Relaxed surfaces of Be2SeTe (P-4m2)

Miller indices refer to the conventional cell with roughly a = 3.8 Å, c = 5.4 Å. A slab's termination, or an adsorbate's site, needn't be the most stable one. Unless it was free, the lattice is the bulk crystal's, which may come from another functional.

A (112) slab (14 Be, 7 Se and 7 Te atoms), relaxed in r2SCAN+rVV10:
28
Lattice="5.4115 0 0 0 7.6426 0 0 0 25.8857" pbc="T T F"
Te 2.743 1.953 6.959
Se 2.701 5.649 7.217
Be 1.763 7.546 7.626
Be 1.57 3.87 7.722
Be 4.008 5.626 9.033
Te 5.342 0 9.103
Be 3.957 1.984 9.089
Se 5.336 3.792 9.154
Se 2.647 1.889 10.996
Be 1.304 3.721 10.978
Be 1.277 0.066 11.117
Te 2.653 5.723 11.052
Be 3.992 1.808 12.839
Te 5.347 3.801 12.943
Se 5.345 7.622 12.943
Be 3.992 5.793 13.047
Te 2.653 1.878 14.834
Be 1.277 7.535 14.769
Be 1.304 3.88 14.908
Se 2.647 5.712 14.889
Se 5.336 3.809 16.731
Be 3.957 5.617 16.797
Te 5.342 7.601 16.783
Be 4.008 1.975 16.853
Be 1.57 3.731 18.164
Be 1.763 0.055 18.259
Se 2.701 1.952 18.669
Te 2.743 5.648 18.926

A (100) slab (8 Be, 4 Se and 4 Te atoms), relaxed in r2SCAN+rVV10 with the first 8 atoms held:
16
Lattice="3.8265 0 0 0 5.3968 0 0 0 27.6528" pbc="T T F"
Se 0 0 10.957
Be 1.913 1.235 10.957
Te 1.913 2.698 12.87
Be 0 4.162 12.87
Se 0 0 14.783
Be 1.913 1.235 14.783
Te 1.913 2.698 16.696
Be 0 4.162 16.696
Se 0 5.305 7.112
Be 1.913 0.885 7.525
Te 1.913 2.71 9.018
Be 0 4.165 9.033
Se 0 0.028 18.566
Be 1.913 1.281 18.697
Be 0 3.777 19.982
Te 1.913 2.645 20.734

A (100) slab (12 Be, 6 Se and 6 Te atoms), relaxed in r2SCAN+rVV10 with the first 8 atoms held:
24
Lattice="3.8265 0 0 0 5.3968 0 0 0 35.3058" pbc="T T F"
Se 0 0 14.783
Be 1.913 1.235 14.783
Te 1.913 2.698 16.696
Be 0 4.162 16.696
Se 0 0 18.61
Be 1.913 1.235 18.61
Te 1.913 2.698 20.523
Be 0 4.162 20.523
Se 0 5.303 7.127
Be 1.913 0.883 7.536
Te 1.913 2.708 9.027
Be 0 4.164 9.051
Be 1.913 1.234 10.962
Se 0 5.391 10.977
Te 1.913 2.699 12.871
Be 0 4.158 12.878
Se 0 0.007 22.415
Be 1.913 1.244 22.442
Be 0 4.164 24.297
Te 1.913 2.693 24.37
Se 0 0.016 26.199
Be 1.913 1.266 26.358
Be 0 3.768 27.623
Te 1.913 2.64 28.387
